Relaxed structures from a DFT study of H2 adsorbed on amorphous InGaZnO4 with 6.9 OH per nm²

They can include metastable forms and reference structures, such as a clean host or a free molecule. Learned potentials proposed many of the starting structures, and made any amorphous part.

A slab (Ga12H16In12O55Zn12), relaxed in r2SCAN+rVV10 with the first 49 atoms held:
107
Lattice="10.829 0 0 0.3179 10.7511 0 0 0 29" pbc="T T F"
H 6.159 1.301 5.038
H 9.985 6.903 5
O 6.706 1.677 5.732
H 1.831 8.44 5.737
O 10.09 6.826 5.95
H 6.772 5.285 6.134
O 8.868 9.608 6.05
O 2.513 8.651 6.381
H 3.297 10.146 6.561
Zn 3.717 7.121 6.902
Zn 6.086 3.032 7.03
O 6.423 4.947 6.963
O 2.601 5.678 7.016
In 7.698 0.346 7.124
Zn 0.766 6.134 7.088
Ga 9.493 8.29 7.071
O 3.888 10.652 7.162
O 5.386 7.717 7.442
O 4.489 2.702 8.114
O 0.259 7.92 8.051
O 1.716 3.176 8.243
Zn 1.709 9.127 8.236
Ga 4.83 9.322 8.173
O 7.258 2.042 8.269
In 2.622 1.39 8.402
H 9.552 5.044 8.396
O 10.501 5.272 8.447
O 8.415 7.617 8.45
O 6.345 10.305 8.376
In 3.377 4.463 8.578
In 6.727 6.307 8.645
O 9.246 10.389 8.787
O 0.994 0.127 8.881
O 3.435 8.629 9.243
In 5.629 1.426 9.6
O 8.09 4.944 9.619
O 4.987 5.459 9.582
Ga 10.218 0.599 9.681
O 9.913 2.411 9.734
Zn 8.079 2.971 9.749
In 10.23 7.105 9.838
In 7.68 9.351 9.783
In 0.573 3.853 9.89
O 3.678 0.929 10.12
O 2.184 5.177 10.183
Zn 4.381 7.154 10.381
O 6.287 7.765 10.385
O 6.467 2.804 10.964
Zn 2.419 8.977 10.968
O 0.567 8.504 10.88
O 6.587 0.078 10.97
O 1.538 2.36 11.115
O 10.399 5.537 11.212
Zn 5.675 4.576 11.288
Ga 8.678 4.978 11.435
O 8.771 8.32 11.433
O 9.962 0.344 11.521
Ga 2.893 1.192 11.863
O 3.298 7.316 11.904
Ga 7.124 7.546 12.088
Ga 10.278 9.337 12.078
O 8.906 3.299 12.195
O 7.183 5.717 12.214
In 2.301 5.428 12.276
O 3.047 10.107 12.326
In 10.751 2.179 12.442
In 6.53 1.257 12.598
O 4.251 4.594 12.641
O 4.444 1.646 12.886
Zn 4.098 8.609 13.15
O 6 8.492 13.182
O 1.632 1.34 13.45
O 0.951 4.062 13.527
Ga 4.724 3.242 13.76
O 1.329 6.58 13.834
O 10.813 9.624 13.819
O 6.592 2.938 14.013
Ga 8.394 3.347 13.999
O 7.423 0.038 14.063
Zn 1.894 10.298 14.18
H 1.855 7.281 14.276
O 9.734 2.105 14.437
O 8.377 7.91 14.409
O 9.105 4.919 14.562
Ga 7.033 9.171 14.558
Zn 9.226 0.304 14.726
Ga 0.196 5.351 14.749
O 2.902 8.685 14.728
In 1.497 2.564 15.09
H 4.114 6.228 15.244
Zn 10.277 8.413 15.216
O 3.611 3.19 15.269
H 4.801 6.106 15.515
Ga 8.464 6.391 15.484
H 3.36 8.736 15.574
H 3.671 3.983 15.815
O 10.288 6.677 15.936
O 1.414 0.676 16.008
O 6.104 9.044 16.114
O 0.963 4.285 16.184
O 9.952 10.028 16.34
H 0.641 0.425 16.532
O 7.058 6.156 16.557
H 5.987 9.883 16.565
H 6.631 7.014 16.698
H 0.501 4.339 17.025
H 9.296 9.95 17.038

A slab (Ga12H16In12O55Zn12), relaxed in r2SCAN+rVV10 with the first 49 atoms held:
107
Lattice="10.829 0 0 0.3179 10.7511 0 0 0 29" pbc="T T F"
H 6.159 1.301 5.038
H 9.985 6.903 5
O 6.706 1.677 5.732
H 1.831 8.44 5.737
O 10.09 6.826 5.95
H 6.772 5.285 6.134
O 8.868 9.608 6.05
O 2.513 8.651 6.381
H 3.297 10.146 6.561
Zn 3.717 7.121 6.902
Zn 6.086 3.032 7.03
O 6.423 4.947 6.963
O 2.601 5.678 7.016
In 7.698 0.346 7.124
Zn 0.766 6.134 7.088
Ga 9.493 8.29 7.071
O 3.888 10.652 7.162
O 5.386 7.717 7.442
O 4.489 2.702 8.114
O 0.259 7.92 8.051
O 1.716 3.176 8.243
Zn 1.709 9.127 8.236
Ga 4.83 9.322 8.173
O 7.258 2.042 8.269
In 2.622 1.39 8.402
H 9.552 5.044 8.396
O 10.501 5.272 8.447
O 8.415 7.617 8.45
O 6.345 10.305 8.376
In 3.377 4.463 8.578
In 6.727 6.307 8.645
O 9.246 10.389 8.787
O 0.994 0.127 8.881
O 3.435 8.629 9.243
In 5.629 1.426 9.6
O 8.09 4.944 9.619
O 4.987 5.459 9.582
Ga 10.218 0.599 9.681
O 9.913 2.411 9.734
Zn 8.079 2.971 9.749
In 10.23 7.105 9.838
In 7.68 9.351 9.783
In 0.573 3.853 9.89
O 3.678 0.929 10.12
O 2.184 5.177 10.183
Zn 4.381 7.154 10.381
O 6.287 7.765 10.385
O 6.467 2.804 10.964
Zn 2.419 8.977 10.968
O 0.567 8.504 10.88
O 6.586 0.078 10.97
O 1.539 2.36 11.116
O 10.399 5.537 11.213
Zn 5.675 4.576 11.289
Ga 8.677 4.978 11.435
O 8.77 8.32 11.433
O 9.962 0.345 11.521
Ga 2.893 1.192 11.862
O 3.298 7.316 11.904
Ga 7.124 7.546 12.089
Ga 10.278 9.338 12.077
O 8.906 3.299 12.196
O 7.183 5.717 12.215
In 2.301 5.428 12.276
O 3.045 10.107 12.326
In 10.752 2.179 12.442
In 6.531 1.258 12.597
O 4.252 4.596 12.645
O 4.445 1.646 12.884
Zn 4.098 8.61 13.148
O 6 8.491 13.184
O 1.633 1.341 13.451
O 0.955 4.064 13.528
Ga 4.725 3.241 13.76
O 1.33 6.582 13.836
O 10.813 9.624 13.819
O 6.593 2.938 14.013
Ga 8.395 3.347 13.999
O 7.426 0.038 14.06
Zn 1.892 10.299 14.179
H 1.856 7.283 14.279
O 9.735 2.106 14.438
O 8.378 7.907 14.405
O 9.107 4.918 14.563
Ga 7.037 9.172 14.557
Zn 9.227 0.305 14.726
Ga 0.198 5.352 14.75
O 2.905 8.689 14.729
In 1.5 2.564 15.091
Zn 10.277 8.412 15.214
O 3.615 3.18 15.272
H 4.084 6.145 15.335
Ga 8.465 6.391 15.484
H 4.772 6.042 15.613
H 3.365 8.745 15.574
H 3.68 3.971 15.82
O 10.288 6.678 15.937
O 1.411 0.677 16.008
O 6.121 9.051 16.122
O 0.967 4.286 16.185
O 9.947 10.026 16.34
H 0.639 0.429 16.536
O 7.061 6.153 16.559
H 6.003 9.895 16.564
H 6.641 7.012 16.711
H 0.501 4.337 17.025
H 9.289 9.946 17.035

A slab (Ga12H16In12O55Zn12), relaxed in r2SCAN+rVV10 with the first 49 atoms held:
107
Lattice="10.829 0 0 0.3179 10.7511 0 0 0 29" pbc="T T F"
H 6.159 1.301 5.038
H 9.985 6.903 5
O 6.706 1.677 5.732
H 1.831 8.44 5.737
O 10.09 6.826 5.95
H 6.772 5.285 6.134
O 8.868 9.608 6.05
O 2.513 8.651 6.381
H 3.297 10.146 6.561
Zn 3.717 7.121 6.902
Zn 6.086 3.032 7.03
O 6.423 4.947 6.963
O 2.601 5.678 7.016
In 7.698 0.346 7.124
Zn 0.766 6.134 7.088
Ga 9.493 8.29 7.071
O 3.888 10.652 7.162
O 5.386 7.717 7.442
O 4.489 2.702 8.114
O 0.259 7.92 8.051
O 1.716 3.176 8.243
Zn 1.709 9.127 8.236
Ga 4.83 9.322 8.173
O 7.258 2.042 8.269
In 2.622 1.39 8.402
H 9.552 5.044 8.396
O 10.501 5.272 8.447
O 8.415 7.617 8.45
O 6.345 10.305 8.376
In 3.377 4.463 8.578
In 6.727 6.307 8.645
O 9.246 10.389 8.787
O 0.994 0.127 8.881
O 3.435 8.629 9.243
In 5.629 1.426 9.6
O 8.09 4.944 9.619
O 4.987 5.459 9.582
Ga 10.218 0.599 9.681
O 9.913 2.411 9.734
Zn 8.079 2.971 9.749
In 10.23 7.105 9.838
In 7.68 9.351 9.783
In 0.573 3.853 9.89
O 3.678 0.929 10.12
O 2.184 5.177 10.183
Zn 4.381 7.154 10.381
O 6.287 7.765 10.385
O 6.467 2.804 10.964
Zn 2.419 8.977 10.968
O 0.567 8.504 10.88
O 6.586 0.077 10.97
O 1.539 2.36 11.115
O 10.399 5.537 11.213
Zn 5.675 4.576 11.289
Ga 8.677 4.978 11.435
O 8.77 8.32 11.433
O 9.962 0.345 11.521
Ga 2.893 1.192 11.862
O 3.297 7.316 11.904
Ga 7.124 7.546 12.089
Ga 10.278 9.338 12.077
O 8.906 3.299 12.195
O 7.183 5.717 12.215
In 2.302 5.428 12.276
O 3.045 10.107 12.326
In 10.752 2.179 12.442
In 6.531 1.258 12.597
O 4.253 4.598 12.646
O 4.444 1.646 12.884
Zn 4.097 8.61 13.149
O 5.999 8.491 13.184
O 1.632 1.341 13.451
O 0.955 4.064 13.527
Ga 4.725 3.241 13.76
O 1.329 6.583 13.835
O 10.812 9.624 13.819
O 6.593 2.938 14.012
Ga 8.395 3.346 13.998
O 7.424 0.037 14.06
Zn 1.892 10.299 14.179
H 1.855 7.283 14.279
O 9.735 2.105 14.437
O 8.377 7.907 14.404
O 9.107 4.918 14.562
Ga 7.036 9.172 14.556
Zn 9.226 0.305 14.726
Ga 0.197 5.352 14.749
O 2.904 8.689 14.73
In 1.501 2.565 15.09
Zn 10.277 8.412 15.214
O 3.615 3.181 15.272
H 4.056 6.148 15.387
Ga 8.464 6.39 15.481
H 4.751 6.04 15.646
H 3.365 8.747 15.574
H 3.68 3.973 15.819
O 10.287 6.678 15.937
O 1.411 0.677 16.008
O 6.118 9.048 16.12
O 0.967 4.286 16.184
O 9.947 10.026 16.339
H 0.64 0.43 16.535
O 7.058 6.152 16.555
H 6.003 9.891 16.567
H 6.637 7.011 16.705
H 0.502 4.338 17.024
H 9.29 9.947 17.035

A slab (Ga12H16In12O55Zn12), relaxed in r2SCAN+rVV10 with the first 49 atoms held:
107
Lattice="10.829 0 0 0.3179 10.7511 0 0 0 29" pbc="T T F"
H 6.159 1.301 5.038
H 9.985 6.903 5
O 6.706 1.677 5.732
H 1.831 8.44 5.737
O 10.09 6.826 5.95
H 6.772 5.285 6.134
O 8.868 9.608 6.05
O 2.513 8.651 6.381
H 3.297 10.146 6.561
Zn 3.717 7.121 6.902
Zn 6.086 3.032 7.03
O 6.423 4.947 6.963
O 2.601 5.678 7.016
In 7.698 0.346 7.124
Zn 0.766 6.134 7.088
Ga 9.493 8.29 7.071
O 3.888 10.652 7.162
O 5.386 7.717 7.442
O 4.489 2.702 8.114
O 0.259 7.92 8.051
O 1.716 3.176 8.243
Zn 1.709 9.127 8.236
Ga 4.83 9.322 8.173
O 7.258 2.042 8.269
In 2.622 1.39 8.402
H 9.552 5.044 8.396
O 10.501 5.272 8.447
O 8.415 7.617 8.45
O 6.345 10.305 8.376
In 3.377 4.463 8.578
In 6.727 6.307 8.645
O 9.246 10.389 8.787
O 0.994 0.127 8.881
O 3.435 8.629 9.243
In 5.629 1.426 9.6
O 8.09 4.944 9.619
O 4.987 5.459 9.582
Ga 10.218 0.599 9.681
O 9.913 2.411 9.734
Zn 8.079 2.971 9.749
In 10.23 7.105 9.838
In 7.68 9.351 9.783
In 0.573 3.853 9.89
O 3.678 0.929 10.12
O 2.184 5.177 10.183
Zn 4.381 7.154 10.381
O 6.287 7.765 10.385
O 6.467 2.804 10.964
Zn 2.419 8.977 10.968
O 0.567 8.504 10.88
O 6.586 0.077 10.97
O 1.539 2.36 11.116
O 10.399 5.537 11.213
Zn 5.675 4.576 11.289
Ga 8.677 4.978 11.435
O 8.77 8.32 11.433
O 9.962 0.345 11.521
Ga 2.893 1.192 11.862
O 3.298 7.316 11.904
Ga 7.124 7.546 12.089
Ga 10.278 9.338 12.077
O 8.906 3.299 12.195
O 7.183 5.717 12.215
In 2.302 5.428 12.276
O 3.046 10.107 12.326
In 10.752 2.179 12.442
In 6.531 1.258 12.597
O 4.253 4.597 12.646
O 4.444 1.646 12.884
Zn 4.098 8.61 13.149
O 6 8.491 13.184
O 1.632 1.34 13.451
O 0.955 4.064 13.527
Ga 4.725 3.241 13.76
O 1.331 6.582 13.836
O 10.813 9.623 13.819
O 6.593 2.938 14.012
Ga 8.395 3.347 13.998
O 7.425 0.037 14.06
Zn 1.892 10.299 14.179
H 1.856 7.283 14.279
O 9.735 2.106 14.437
O 8.378 7.908 14.406
O 9.107 4.919 14.563
Ga 7.037 9.172 14.557
Zn 9.227 0.305 14.726
Ga 0.198 5.352 14.749
O 2.905 8.689 14.729
In 1.5 2.564 15.09
Zn 10.277 8.412 15.215
O 3.615 3.18 15.272
H 4.062 6.144 15.362
Ga 8.465 6.39 15.484
H 4.753 6.038 15.63
H 3.365 8.746 15.574
H 3.679 3.972 15.819
O 10.288 6.678 15.937
O 1.412 0.677 16.008
O 6.119 9.05 16.121
O 0.967 4.286 16.185
O 9.948 10.027 16.34
H 0.64 0.429 16.535
O 7.061 6.151 16.56
H 6.003 9.895 16.565
H 6.639 7.01 16.711
H 0.502 4.337 17.024
H 9.29 9.947 17.035
